Relaxed surfaces of Tm3Ir2Cd (P4/mmm)

Miller indices refer to the conventional cell with roughly a = 3.4 Å, c = 10.9 Å. A slab's termination, or an adsorbate's site, needn't be the most stable one. Unless it was free, the lattice is the bulk crystal's, which may come from another functional.

A (110) slab (4 Cd, 8 Ir and 12 Tm atoms), relaxed in RPBE:
24
Lattice="4.8707 0 0 0 11.1133 0 0 0 22.6061" pbc="T T F"
Tm 0 0 7.648
Tm 0 3.26 7.605
Tm 0 7.854 7.605
Cd 2.435 5.557 7.692
Ir 2.435 1.749 7.874
Ir 2.435 9.364 7.874
Ir 0 1.754 10.032
Cd 0 5.557 9.981
Ir 0 9.36 10.032
Tm 2.435 0 10.099
Tm 2.435 3.334 10.091
Tm 2.435 7.78 10.091
Tm 0 0 12.507
Tm 0 3.334 12.515
Tm 0 7.78 12.515
Ir 2.435 1.754 12.574
Cd 2.435 5.557 12.625
Ir 2.435 9.36 12.574
Ir 0 1.749 14.732
Ir 0 9.364 14.732
Cd 0 5.557 14.914
Tm 2.435 0 14.959
Tm 2.435 3.26 15.001
Tm 2.435 7.854 15.001

A (110) slab with OH added as an adsorbate (8 Cd, 1 H, 16 Ir, 1 O and 24 Tm atoms), relaxed in RPBE with the first 24 atoms held:
50
Lattice="9.7415 0 0 0 11.1133 0 0 0 22.6061" pbc="T T F"
Tm 0 0 6.398
Tm 4.871 0 6.398
Tm 0 3.26 6.355
Tm 4.871 3.26 6.355
Cd 2.435 5.557 6.442
Cd 7.306 5.557 6.442
Tm 0 7.854 6.355
Tm 4.871 7.854 6.355
Ir 2.435 1.749 6.624
Ir 7.306 1.749 6.624
Ir 2.435 9.364 6.624
Ir 7.306 9.364 6.624
Cd 0 5.557 8.731
Cd 4.871 5.557 8.731
Tm 2.435 0 8.849
Tm 7.306 0 8.849
Ir 0 1.754 8.782
Ir 4.871 1.754 8.782
Tm 2.435 3.334 8.841
Tm 7.306 3.334 8.841
Tm 2.435 7.78 8.841
Tm 7.306 7.78 8.841
Ir 0 9.36 8.782
Ir 4.871 9.36 8.782
Tm 4.862 3.344 11.237
Tm 4.858 7.765 11.246
Tm 4.855 11.1 11.239
Ir 7.318 1.753 11.309
Tm 0.001 3.356 11.26
Cd 2.422 5.555 11.348
Cd 7.294 5.558 11.34
Tm 9.734 7.761 11.251
Ir 7.292 9.342 11.308
Ir 2.42 9.355 11.308
Tm 9.731 11.105 11.254
Ir 2.414 1.758 11.365
Ir 4.877 1.74 13.429
Ir 9.439 1.761 13.445
Ir 4.835 9.324 13.467
Ir 9.724 9.354 13.46
Cd 9.733 5.511 13.693
Cd 4.83 5.643 13.672
Tm 2.387 7.833 13.74
Tm 7.311 7.826 13.735
Tm 2.436 11.109 13.743
Tm 7.239 11.099 13.698
Tm 2.519 3.27 13.801
Tm 7.201 3.305 13.754
O 1.516 1.702 15.025
H 1.123 1.665 15.909

A (110) slab with O2H added as an adsorbate (8 Cd, 1 H, 16 Ir, 2 O and 24 Tm atoms), relaxed in RPBE with the first 24 atoms held:
51
Lattice="9.7415 0 0 0 11.1133 0 0 0 22.6061" pbc="T T F"
Tm 0 0 6.398
Tm 4.871 0 6.398
Tm 0 3.26 6.355
Tm 4.871 3.26 6.355
Cd 2.435 5.557 6.442
Cd 7.306 5.557 6.442
Tm 0 7.854 6.355
Tm 4.871 7.854 6.355
Ir 2.435 1.749 6.624
Ir 7.306 1.749 6.624
Ir 2.435 9.364 6.624
Ir 7.306 9.364 6.624
Cd 0 5.557 8.731
Cd 4.871 5.557 8.731
Tm 2.435 0 8.849
Tm 7.306 0 8.849
Ir 0 1.754 8.782
Ir 4.871 1.754 8.782
Tm 2.435 3.334 8.841
Tm 7.306 3.334 8.841
Tm 2.435 7.78 8.841
Tm 7.306 7.78 8.841
Ir 0 9.36 8.782
Ir 4.871 9.36 8.782
Tm 0.039 3.353 11.24
Cd 2.492 5.563 11.207
Cd 7.322 5.561 11.217
Tm 0.036 7.765 11.249
Ir 7.302 1.737 11.305
Ir 2.463 1.754 11.334
Tm 4.849 3.337 11.261
Tm 4.852 7.782 11.266
Ir 2.445 9.354 11.307
Ir 7.33 9.359 11.295
Tm 0.034 11.108 11.257
Tm 4.876 11.095 11.266
Ir 0.017 1.811 13.439
Ir 5.161 1.753 13.454
Ir 0.062 9.289 13.478
Ir 4.893 9.338 13.487
Cd 5.077 5.544 13.59
Tm 2.443 0.013 13.74
Tm 7.401 3.293 13.719
Tm 7.31 7.865 13.707
Tm 7.391 11.112 13.695
Cd 9.594 5.647 13.831
Tm 2.411 3.537 13.948
Tm 2.459 7.585 13.887
O 2.136 5.562 14.575
O 3.382 1.772 15.003
H 3.791 1.687 15.879

A (110) slab with O2H added as an adsorbate (8 Cd, 1 H, 16 Ir, 2 O and 24 Tm atoms), relaxed in RPBE with the first 24 atoms held:
51
Lattice="9.7415 0 0 0 11.1133 0 0 0 22.6061" pbc="T T F"
Tm 0 0 6.398
Tm 4.871 0 6.398
Tm 0 3.26 6.355
Tm 4.871 3.26 6.355
Cd 2.435 5.557 6.442
Cd 7.306 5.557 6.442
Tm 0 7.854 6.355
Tm 4.871 7.854 6.355
Ir 2.435 1.749 6.624
Ir 7.306 1.749 6.624
Ir 2.435 9.364 6.624
Ir 7.306 9.364 6.624
Cd 0 5.557 8.731
Cd 4.871 5.557 8.731
Tm 2.435 0 8.849
Tm 7.306 0 8.849
Ir 0 1.754 8.782
Ir 4.871 1.754 8.782
Tm 2.435 3.334 8.841
Tm 7.306 3.334 8.841
Tm 2.435 7.78 8.841
Tm 7.306 7.78 8.841
Ir 0 9.36 8.782
Ir 4.871 9.36 8.782
Tm 0.008 11.109 11.232
Tm 4.856 0.002 11.25
Ir 2.443 1.732 11.328
Ir 7.306 1.765 11.271
Tm 0.034 3.343 11.257
Tm 4.835 3.351 11.266
Cd 7.308 5.55 11.337
Tm 0.004 7.777 11.251
Tm 4.863 7.777 11.263
Ir 2.437 9.365 11.32
Ir 7.302 9.352 11.304
Cd 2.434 5.548 11.39
Ir 9.692 1.734 13.406
Ir 5.041 1.761 13.424
Ir 0.009 9.362 13.46
Ir 4.861 9.387 13.471
Cd 0.002 5.604 13.644
Tm 7.32 0.001 13.682
Tm 7.338 3.289 13.731
Cd 4.86 5.535 13.659
Tm 2.445 7.873 13.748
Tm 7.29 7.853 13.73
Tm 2.395 0.04 13.769
Tm 2.369 3.28 14.053
O 2.879 1.468 15.762
H 3.869 1.564 15.757
O 2.416 2.855 16.138
